Relaxed surfaces of S9B13O6 (P3)

Miller indices refer to the conventional cell with roughly a = 9.0 Å, c = 10.1 Å. A slab's termination, or an adsorbate's site, needn't be the most stable one. Unless it was free, the lattice is the bulk crystal's, which may come from another functional.

A (0001) slab (52 B, 24 O and 36 S atoms), relaxed in r2SCAN+rVV10 with the first 47 atoms held:
112
Lattice="9.0318 0 0 -4.5159 7.8217 0 0 0 30.5189" pbc="T T F"
B 1.505 0.868 11.08
B 4.516 0.866 11.078
B 7.528 0.869 11.08
B 0 3.479 11.083
B 3.008 3.478 11.078
B 6.024 3.478 11.078
B -1.503 6.083 11.083
B 1.504 6.082 11.083
B 4.515 6.085 11.08
B 1.504 0.867 12.779
B 4.515 0.868 12.778
B 7.529 0.869 12.779
B -0.001 3.477 12.781
B 3.01 3.478 12.778
B 6.023 3.476 12.778
B -1.505 6.084 12.781
B 1.505 6.083 12.781
B 4.515 6.086 12.779
S 0 0 13.629
S 3.01 0 13.625
S 6.022 0.001 13.621
S -1.506 2.607 13.625
S 1.506 2.606 13.621
S 4.516 2.607 13.617
S 0 5.214 13.626
S 3.011 5.214 13.625
S 6.02 5.214 13.621
O 3.613 1.565 16.892
O 5.87 2.347 16.892
B 4.516 2.607 16.889
O 4.064 3.91 16.892
O 1.811 -0.001 16.988
O 6.328 0.006 17.034
B 2.262 1.301 16.973
B 6.774 1.309 16.973
O -0.905 1.568 16.988
O 1.357 2.338 17.034
B 0.006 2.604 17.002
O -0.438 3.908 16.982
B 0 5.214 16.979
B 4.511 5.212 16.973
O 1.351 5.488 16.982
O 5.862 5.477 17.034
O -0.913 6.247 16.982
O 3.61 6.254 16.988
B -2.264 6.515 17.002
B 2.258 6.525 17.002
B 2.263 1.301 6.837
B 6.773 1.31 6.837
O 3.614 1.566 6.778
O 5.869 2.347 6.778
B 4.516 2.607 6.781
O 4.065 3.909 6.778
B 4.511 5.211 6.837
O 6.328 0.006 6.868
O -0.906 1.572 6.853
O 1.357 2.338 6.868
B 0.005 2.605 6.877
O -0.437 3.909 6.901
B 0 5.214 6.902
O 1.35 5.489 6.901
O 5.862 5.477 6.868
O -0.912 6.246 6.901
O 3.608 6.251 6.853
B -2.263 6.515 6.877
B 2.258 6.524 6.877
O -2.702 7.821 6.853
S 0.001 1.74 10.239
S 3.01 1.738 10.238
S 6.022 1.737 10.238
S -1.505 4.347 10.236
S 1.504 4.345 10.236
S 4.516 4.346 10.238
S -3.009 6.951 10.239
S 0.001 6.951 10.236
S 3.008 6.952 10.239
S 0 1.74 20.335
S 3.01 1.738 20.332
S 6.022 1.738 20.332
S -1.504 4.347 20.33
S 1.504 4.346 20.33
S 4.516 4.346 20.332
S -3.009 6.951 20.335
S 0.001 6.951 20.33
S 3.009 6.952 20.335
B 1.505 0.869 21.175
B 4.516 0.867 21.172
B 7.527 0.869 21.175
B 0 3.479 21.178
B 3.008 3.477 21.172
B 6.023 3.478 21.172
B -1.503 6.083 21.178
B 1.503 6.082 21.178
B 4.516 6.084 21.175
B 1.505 0.869 22.875
B 4.516 0.869 22.872
B 7.527 0.869 22.875
B 0 3.478 22.876
B 3.01 3.476 22.872
B 6.021 3.477 22.872
B -1.504 6.083 22.876
B 1.504 6.083 22.876
B 4.516 6.084 22.875
S 0 0 23.717
S 3.011 0.001 23.717
S 6.021 0 23.717
S -1.506 2.607 23.717
S 1.506 2.607 23.717
S 4.516 2.607 23.714
S -3.011 5.214 23.717
S 0 5.214 23.722
S 3.011 5.214 23.717
